Relaxed structures: P-4m2 AlGaAs2(100) [zincblende (110)] on C2/m Ga2O3(100)

3 cells of AlGaAs2(100) on 4 of Ga2O3(100), with [001] along [001]; the film is strained by +2.4% and +1.4% in the plane and −1.0% along its normal. The learned potential PET-MAD placed the film on the substrate, for up to three pairs of terminations. DFT then relaxed up to 6 Å on each side of the interface, with the rest of the substrate held and the rest of the film rigid, and the same atoms of each slab alone.

The interface (18 Al, 36 As, 82 Ga and 96 O atoms), relaxed in r2SCAN+rVV10:
232
Lattice="0 5.807 0 -12.1587 0 0 0 0 60.48" pbc="T T F"
O -10.641 1.219 7.288
O -7.601 1.219 7.288
O -4.562 1.219 7.288
O -1.522 1.219 7.288
O -10.639 4.522 7.307
O -7.599 4.522 7.307
O -4.56 4.522 7.307
O -1.52 4.522 7.307
Ga -9.121 5.777 7.565
Ga -6.081 5.777 7.565
Ga -3.042 5.777 7.565
Ga -0.002 5.777 7.565
Ga -10.639 2.866 8.166
Ga -7.6 2.866 8.166
Ga -4.56 2.866 8.166
Ga -1.52 2.866 8.166
O -9.12 2.854 9.228
O -6.08 2.854 9.228
O -3.04 2.854 9.228
O 0 2.854 9.228
O -9.119 5.8 9.456
O -6.079 5.8 9.456
O -3.04 5.8 9.456
O 0 5.8 9.456
Ga -10.639 5.769 10.471
Ga -7.599 5.769 10.471
Ga -4.559 5.769 10.471
Ga -1.52 5.769 10.471
Ga -9.121 2.958 11.177
Ga -6.081 2.958 11.177
Ga -3.042 2.958 11.177
Ga -0.002 2.958 11.177
O -10.641 4.153 11.312
O -7.601 4.153 11.312
O -4.561 4.153 11.312
O -1.522 4.153 11.312
O -10.64 1.573 11.381
O -7.6 1.573 11.381
O -4.561 1.573 11.381
O -1.521 1.573 11.381
O -9.119 2.749 13.2
O -6.079 2.749 13.2
O -3.04 2.749 13.2
O 0 2.749 13.2
O -9.119 0.141 13.288
O -6.079 0.141 13.288
O -3.04 0.141 13.288
O 0 0.141 13.288
Ga -10.639 1.353 13.368
Ga -7.599 1.353 13.368
Ga -4.559 1.353 13.368
Ga -1.52 1.353 13.368
Ga -9.119 4.341 14.176
Ga -6.079 4.341 14.176
Ga -3.04 4.341 14.176
Ga 0 4.341 14.176
O -10.639 4.299 15.215
O -7.599 4.299 15.215
O -4.559 4.299 15.215
O -1.52 4.299 15.215
O -10.639 1.485 15.299
O -7.599 1.485 15.299
O -4.559 1.485 15.299
O -1.52 1.485 15.299
Ga -9.119 1.442 16.337
Ga -6.079 1.442 16.337
Ga -3.04 1.442 16.337
Ga 0 1.442 16.337
Ga -10.639 4.431 17.145
Ga -7.599 4.431 17.145
Ga -4.559 4.431 17.145
Ga -1.52 4.431 17.145
O -9.119 5.643 17.225
O -6.079 5.643 17.225
O -3.04 5.643 17.225
O 0 5.643 17.225
O -9.119 3.035 17.313
O -6.079 3.035 17.313
O -3.04 3.035 17.313
O 0 3.035 17.313
O -10.639 4.206 19.142
O -7.599 4.206 19.142
O -4.559 4.206 19.142
O -1.52 4.206 19.142
O -10.639 1.599 19.23
O -7.599 1.599 19.23
O -4.559 1.599 19.23
O -1.52 1.599 19.23
Ga -9.119 2.811 19.31
Ga -6.079 2.811 19.31
Ga -3.04 2.811 19.31
Ga 0 2.811 19.31
Ga -10.639 5.799 20.117
Ga -7.599 5.799 20.117
Ga -4.559 5.799 20.117
Ga -1.52 5.799 20.117
O -9.119 2.943 21.24
O -6.079 2.943 21.24
O -3.04 2.943 21.24
O 0 2.943 21.24
O -9.119 5.756 21.156
O -6.079 5.756 21.156
O -3.04 5.756 21.156
O 0 5.756 21.156
Ga -10.639 2.9 22.279
Ga -7.599 2.9 22.279
Ga -4.559 2.9 22.279
Ga -1.52 2.9 22.279
Ga -9.119 0.081 23.086
Ga -6.079 0.081 23.086
Ga -3.04 0.081 23.086
Ga 0 0.081 23.086
O -10.639 1.293 23.166
O -7.599 1.293 23.166
O -4.559 1.293 23.166
O -1.52 1.293 23.166
O -10.639 4.492 23.254
O -7.599 4.492 23.254
O -4.559 4.492 23.254
O -1.52 4.492 23.254
O -3.029 5.644 25.041
O -6.145 3.038 25.129
O -3.032 3.04 25.098
O -12.102 5.682 25.081
O -6.137 5.665 25.058
O -12.091 3.052 25.176
Ga -4.58 4.216 25.188
Ga -1.501 4.231 25.195
O -9.127 5.69 25.151
O -9.127 3.062 25.329
Ga -10.631 4.298 25.295
Ga -7.603 4.284 25.278
Ga -6.169 1.442 26.033
Ga -3.022 1.432 25.981
Ga -12.101 1.453 26.083
Ga -9.132 1.444 26.226
O -4.595 1.437 26.929
O -1.498 1.46 27.013
O -4.607 4.41 27.041
O -1.481 4.421 27.055
O -7.591 1.359 27.245
O -7.541 4.412 27.241
O -10.662 1.385 27.286
O -10.655 4.446 27.295
Ga -3.048 4.44 28.003
Ga -5.987 4.324 28.23
Ga -9.076 4.4 28.241
Ga -0.089 4.379 28.225
O -3.059 0.26 28.775
Ga -4.471 1.522 28.81
Ga -1.67 1.558 28.949
O -3.092 2.871 28.904
O -5.965 2.668 29.022
O -9.109 2.787 29.136
O -0.165 2.753 29.084
Ga -7.581 1.652 29.235
Ga -10.715 1.795 29.231
O -5.551 5.641 29.464
O -8.851 5.695 29.522
O -0.498 5.675 29.468
Al -5.072 5.75 31.228
Al -8.959 5.687 31.343
Al -0.836 5.71 31.256
As -2.915 1.179 31.405
As -10.959 1.181 31.553
As -7.053 1.28 31.602
Ga -2.92 2.729 33.242
As -4.933 4.189 33.155
As -0.892 4.15 33.163
Ga -11.013 2.807 33.348
As -9.002 4.176 33.256
Ga -6.969 2.853 33.398
As -11.041 1.274 35.25
As -2.917 1.3 35.238
Al -0.911 5.648 35.172
Al -9 5.691 35.213
Al -4.922 5.658 35.178
As -6.954 1.278 35.262
Ga -11.023 2.769 37.193
Ga -6.97 2.769 37.193
Ga -2.917 2.769 37.193
As -8.997 4.207 37.193
As -4.944 4.207 37.193
As -0.891 4.207 37.193
As -11.023 1.3 39.171
As -6.97 1.3 39.171
As -2.918 1.3 39.171
Al -8.997 5.675 39.171
Al -4.944 5.675 39.171
Al -0.891 5.675 39.171
Ga -11.023 2.769 41.148
Ga -6.97 2.769 41.148
Ga -2.917 2.769 41.148
As -8.997 4.207 41.148
As -4.944 4.207 41.148
As -0.891 4.207 41.148
As -11.023 1.3 43.126
As -6.97 1.3 43.126
As -2.918 1.3 43.126
Al -8.997 5.675 43.126
Al -4.944 5.675 43.126
Al -0.891 5.675 43.126
Ga -11.023 2.769 45.103
Ga -6.97 2.769 45.103
Ga -2.917 2.769 45.103
As -8.997 4.207 45.103
As -4.944 4.207 45.103
As -0.891 4.207 45.103
As -11.023 1.3 47.081
As -6.97 1.3 47.081
As -2.918 1.3 47.081
Al -8.997 5.675 47.081
Al -4.944 5.675 47.081
Al -0.891 5.675 47.081
Ga -11.019 2.784 49.041
Ga -6.966 2.784 49.041
Ga -2.913 2.784 49.041
As -8.994 4.238 49.077
As -4.941 4.238 49.077
As -0.888 4.238 49.077
As -11.024 1.283 51.023
As -6.972 1.283 51.023
As -2.919 1.283 51.023
Al -8.997 5.666 51.121
Al -4.944 5.666 51.121
Al -0.891 5.666 51.121
Ga -11.026 3.184 52.536
Ga -6.973 3.184 52.536
Ga -2.92 3.184 52.536
As -9 4.357 53.212
As -4.947 4.357 53.212
As -0.894 4.357 53.212

The strained slab of P-4m2 AlGaAs2(100) [zincblende (110)] alone (18 Al, 36 As and 18 Ga atoms), relaxed in r2SCAN+rVV10:
72
Lattice="0 5.807 0 -12.1587 0 0 0 0 35.84" pbc="T T F"
As -11.034 1.48 6.841
As -6.981 1.48 6.841
As -2.928 1.48 6.841
Al -9.007 0.306 7.496
Al -4.954 0.306 7.496
Al -0.901 0.305 7.495
Ga -11.033 2.778 8.943
Ga -6.98 2.778 8.943
Ga -2.927 2.778 8.943
As -9.006 4.218 9.012
As -4.953 4.218 9.012
As -0.9 4.217 9.012
As -11.033 1.345 10.982
As -6.98 1.345 10.982
As -2.927 1.345 10.982
Al -9.007 5.706 11.006
Al -4.954 5.706 11.006
Al -0.901 5.706 11.006
Ga -11.033 2.796 12.974
Ga -6.98 2.796 12.974
Ga -2.927 2.796 12.974
As -9.007 4.234 12.974
As -4.954 4.234 12.974
As -0.901 4.234 12.974
As -11.033 1.327 14.951
As -6.981 1.327 14.951
As -2.928 1.327 14.951
Al -9.007 5.701 14.951
Al -4.954 5.701 14.951
Al -0.901 5.701 14.951
Ga -11.033 2.796 16.929
Ga -6.98 2.796 16.929
Ga -2.927 2.796 16.929
As -9.007 4.234 16.929
As -4.954 4.234 16.929
As -0.901 4.234 16.929
As -11.033 1.327 18.906
As -6.981 1.327 18.906
As -2.928 1.327 18.906
Al -9.007 5.701 18.906
Al -4.954 5.701 18.906
Al -0.901 5.701 18.906
Ga -11.033 2.796 20.884
Ga -6.98 2.796 20.884
Ga -2.927 2.796 20.884
As -9.007 4.234 20.884
As -4.954 4.234 20.884
As -0.901 4.234 20.884
As -11.033 1.327 22.861
As -6.981 1.327 22.861
As -2.928 1.327 22.861
Al -9.007 5.701 22.861
Al -4.954 5.701 22.861
Al -0.901 5.701 22.861
Ga -11.029 2.811 24.822
Ga -6.976 2.811 24.822
Ga -2.923 2.811 24.822
As -9.004 4.265 24.857
As -4.951 4.265 24.857
As -0.898 4.265 24.857
As -11.035 1.31 26.804
As -6.982 1.31 26.804
As -2.929 1.31 26.804
Al -9.007 5.693 26.902
Al -4.954 5.693 26.902
Al -0.901 5.693 26.902
Ga -11.036 3.211 28.317
Ga -6.983 3.211 28.317
Ga -2.93 3.211 28.317
As -9.01 4.384 28.993
As -4.957 4.384 28.993
As -0.904 4.384 28.993

The interface (18 Al, 36 As, 82 Ga and 96 O atoms), relaxed in r2SCAN+rVV10:
232
Lattice="0 5.807 0 -12.1587 0 0 0 0 60.48" pbc="T T F"
O -10.641 1.219 7.172
O -7.601 1.219 7.172
O -4.562 1.219 7.172
O -1.522 1.219 7.172
O -10.639 4.522 7.191
O -7.599 4.522 7.191
O -4.56 4.522 7.191
O -1.52 4.522 7.191
Ga -9.121 5.777 7.449
Ga -6.081 5.777 7.449
Ga -3.042 5.777 7.449
Ga -0.002 5.777 7.449
Ga -10.639 2.866 8.05
Ga -7.6 2.866 8.05
Ga -4.56 2.866 8.05
Ga -1.52 2.866 8.05
O -9.12 2.854 9.112
O -6.08 2.854 9.112
O -3.04 2.854 9.112
O 0 2.854 9.112
O -9.119 5.8 9.34
O -6.079 5.8 9.34
O -3.04 5.8 9.34
O 0 5.8 9.34
Ga -10.639 5.769 10.355
Ga -7.599 5.769 10.355
Ga -4.559 5.769 10.355
Ga -1.52 5.769 10.355
Ga -9.121 2.958 11.061
Ga -6.081 2.958 11.061
Ga -3.042 2.958 11.061
Ga -0.002 2.958 11.061
O -10.641 4.153 11.196
O -7.601 4.153 11.196
O -4.561 4.153 11.196
O -1.522 4.153 11.196
O -10.64 1.573 11.265
O -7.6 1.573 11.265
O -4.561 1.573 11.265
O -1.521 1.573 11.265
O -9.119 2.749 13.084
O -6.079 2.749 13.084
O -3.04 2.749 13.084
O 0 2.749 13.084
O -9.119 0.141 13.172
O -6.079 0.141 13.172
O -3.04 0.141 13.172
O 0 0.141 13.172
Ga -10.639 1.353 13.252
Ga -7.599 1.353 13.252
Ga -4.559 1.353 13.252
Ga -1.52 1.353 13.252
Ga -9.119 4.341 14.06
Ga -6.079 4.341 14.06
Ga -3.04 4.341 14.06
Ga 0 4.341 14.06
O -10.639 4.299 15.099
O -7.599 4.299 15.099
O -4.559 4.299 15.099
O -1.52 4.299 15.099
O -10.639 1.485 15.182
O -7.599 1.485 15.182
O -4.559 1.485 15.182
O -1.52 1.485 15.182
Ga -9.119 1.442 16.221
Ga -6.079 1.442 16.221
Ga -3.04 1.442 16.221
Ga 0 1.442 16.221
Ga -10.639 4.431 17.029
Ga -7.599 4.431 17.029
Ga -4.559 4.431 17.029
Ga -1.52 4.431 17.029
O -9.119 5.643 17.109
O -6.079 5.643 17.109
O -3.04 5.643 17.109
O 0 5.643 17.109
O -9.119 3.035 17.197
O -6.079 3.035 17.197
O -3.04 3.035 17.197
O 0 3.035 17.197
O -10.639 4.206 19.026
O -7.599 4.206 19.026
O -4.559 4.206 19.026
O -1.52 4.206 19.026
O -10.639 1.599 19.114
O -7.599 1.599 19.114
O -4.559 1.599 19.114
O -1.52 1.599 19.114
Ga -9.119 2.811 19.194
Ga -6.079 2.811 19.194
Ga -3.04 2.811 19.194
Ga 0 2.811 19.194
Ga -10.639 5.799 20.001
Ga -7.599 5.799 20.001
Ga -4.559 5.799 20.001
Ga -1.52 5.799 20.001
O -9.119 5.756 21.04
O -6.079 5.756 21.04
O -3.04 5.756 21.04
O 0 5.756 21.04
O -9.119 2.943 21.124
O -6.079 2.943 21.124
O -3.04 2.943 21.124
O 0 2.943 21.124
Ga -10.639 2.9 22.163
Ga -7.599 2.9 22.163
Ga -4.559 2.9 22.163
Ga -1.52 2.9 22.163
Ga -9.119 0.081 22.97
Ga -6.079 0.081 22.97
Ga -3.04 0.081 22.97
Ga 0 0.081 22.97
O -10.639 1.293 23.05
O -7.599 1.293 23.05
O -4.559 1.293 23.05
O -1.52 1.293 23.05
O -10.639 4.492 23.138
O -7.599 4.492 23.138
O -4.559 4.492 23.138
O -1.52 4.492 23.138
O -9.076 5.647 24.931
O -0.043 5.647 24.931
O -9.082 3.051 24.966
O -0.037 3.051 24.966
O -6.036 5.683 25.014
O -3.083 5.682 25.014
O -6.037 3.054 25.097
O -3.082 3.054 25.098
Ga -10.639 4.223 25.074
Ga -7.579 4.257 25.123
Ga -1.541 4.258 25.123
Ga -4.56 4.287 25.195
Ga -9.063 1.45 25.841
Ga -0.057 1.45 25.841
Ga -6.042 1.461 26.02
Ga -3.077 1.461 26.021
O -10.639 1.41 26.744
O -10.639 4.354 26.936
O -7.599 1.464 26.969
O -1.52 1.464 26.971
O -7.583 4.359 27.034
O -1.537 4.359 27.035
O -4.56 1.484 27.161
O -4.56 4.338 27.245
Ga -12.13 4.306 28.003
Ga -9.148 4.306 28.002
Ga -6.158 4.371 28.188
Ga -2.962 4.37 28.188
Ga -10.639 1.37 28.61
O -12.076 0.106 28.877
O -9.202 0.106 28.875
Ga -7.761 1.418 28.91
Ga -1.359 1.417 28.912
O -12.031 2.697 28.867
O -9.247 2.697 28.865
O -6.206 0.205 29.051
O -2.914 0.205 29.052
Ga -4.56 1.139 29.097
O -6.48 2.995 29.396
O -2.643 2.994 29.396
Ga -6.598 2.991 31.389
Ga -2.528 2.991 31.39
As -8.553 1.579 31.469
As -0.574 1.579 31.47
As -4.563 1.702 31.472
Ga -10.643 2.75 31.799
Al -4.564 0.159 33.348
As -6.571 4.57 33.286
As -2.556 4.569 33.287
Al -8.573 0.161 33.404
Al -0.555 0.16 33.404
As -10.643 4.597 33.368
As -4.564 1.64 35.314
Ga -10.643 3.068 35.335
Ga -6.581 3.082 35.288
Ga -2.547 3.082 35.288
As -8.611 1.65 35.351
As -0.518 1.65 35.351
Al -8.617 0.171 37.296
Al -4.564 0.171 37.296
Al -0.511 0.171 37.296
As -10.643 4.546 37.296
As -6.591 4.546 37.296
As -2.538 4.546 37.296
As -8.617 1.638 39.273
As -4.564 1.638 39.273
As -0.511 1.638 39.273
Ga -10.643 3.076 39.273
Ga -6.59 3.076 39.273
Ga -2.537 3.076 39.273
Al -8.617 0.171 41.251
Al -4.564 0.171 41.251
Al -0.511 0.171 41.251
As -10.643 4.546 41.251
As -6.591 4.546 41.251
As -2.538 4.546 41.251
As -8.617 1.638 43.228
As -4.564 1.638 43.228
As -0.511 1.638 43.228
Ga -10.643 3.076 43.228
Ga -6.59 3.076 43.228
Ga -2.537 3.076 43.228
Al -8.617 0.171 45.206
Al -4.564 0.171 45.206
Al -0.511 0.171 45.206
As -10.643 4.546 45.206
As -6.591 4.546 45.206
As -2.538 4.546 45.206
As -8.617 1.638 47.183
As -4.564 1.638 47.183
As -0.511 1.638 47.183
Ga -10.643 3.076 47.183
Ga -6.59 3.076 47.183
Ga -2.537 3.076 47.183
Al -8.618 0.163 49.151
Al -4.565 0.163 49.151
Al -0.512 0.163 49.151
As -10.645 4.529 49.169
As -6.592 4.529 49.169
As -2.539 4.529 49.169
As -8.617 1.655 51.135
As -4.565 1.655 51.135
As -0.512 1.655 51.135
Ga -10.642 3.096 51.209
Ga -6.589 3.096 51.209
Ga -2.537 3.096 51.209
Al -8.625 5.579 52.671
Al -4.573 5.579 52.671
Al -0.52 5.579 52.671
As -10.653 4.396 53.313
As -6.6 4.396 53.313
As -2.547 4.396 53.313

The strained slab of P-4m2 AlGaAs2(100) [zincblende (110)] alone (18 Al, 36 As and 18 Ga atoms), relaxed in r2SCAN+rVV10:
72
Lattice="0 5.807 0 -12.1587 0 0 0 0 35.84" pbc="T T F"
As -8.626 1.491 6.846
As -4.573 1.491 6.847
As -0.52 1.491 6.847
Ga -10.652 2.664 7.522
Ga -6.599 2.664 7.522
Ga -2.546 2.664 7.522
Al -8.623 0.182 8.937
Al -4.57 0.182 8.937
Al -0.517 0.182 8.937
As -10.651 4.565 9.034
As -6.598 4.565 9.034
As -2.545 4.565 9.034
As -8.619 1.611 10.981
As -4.566 1.611 10.981
As -0.513 1.611 10.981
Ga -10.645 3.065 11.016
Ga -6.592 3.065 11.016
Ga -2.539 3.065 11.016
Al -8.623 0.175 12.977
Al -4.57 0.175 12.977
Al -0.517 0.175 12.977
As -10.649 4.55 12.977
As -6.596 4.55 12.977
As -2.543 4.55 12.977
As -8.623 1.642 14.954
As -4.57 1.642 14.954
As -0.517 1.642 14.954
Ga -10.649 3.08 14.954
Ga -6.596 3.08 14.954
Ga -2.543 3.08 14.954
Al -8.623 0.175 16.932
Al -4.57 0.175 16.932
Al -0.517 0.175 16.932
As -10.649 4.55 16.932
As -6.596 4.55 16.932
As -2.543 4.55 16.932
As -8.623 1.642 18.909
As -4.57 1.642 18.909
As -0.517 1.642 18.909
Ga -10.649 3.08 18.909
Ga -6.596 3.08 18.909
Ga -2.543 3.08 18.909
Al -8.623 0.175 20.887
Al -4.57 0.175 20.887
Al -0.517 0.175 20.887
As -10.649 4.55 20.887
As -6.596 4.55 20.887
As -2.543 4.55 20.887
As -8.623 1.642 22.864
As -4.57 1.642 22.864
As -0.517 1.642 22.864
Ga -10.649 3.08 22.864
Ga -6.596 3.08 22.864
Ga -2.543 3.08 22.864
Al -8.624 0.167 24.831
Al -4.571 0.167 24.831
Al -0.518 0.167 24.831
As -10.651 4.533 24.85
As -6.598 4.533 24.85
As -2.545 4.533 24.85
As -8.623 1.659 26.816
As -4.57 1.659 26.816
As -0.517 1.659 26.816
Ga -10.648 3.1 26.89
Ga -6.595 3.1 26.89
Ga -2.542 3.1 26.89
Al -8.631 5.583 28.352
Al -4.578 5.583 28.352
Al -0.525 5.583 28.352
As -10.658 4.4 28.994
As -6.605 4.4 28.994
As -2.552 4.4 28.994
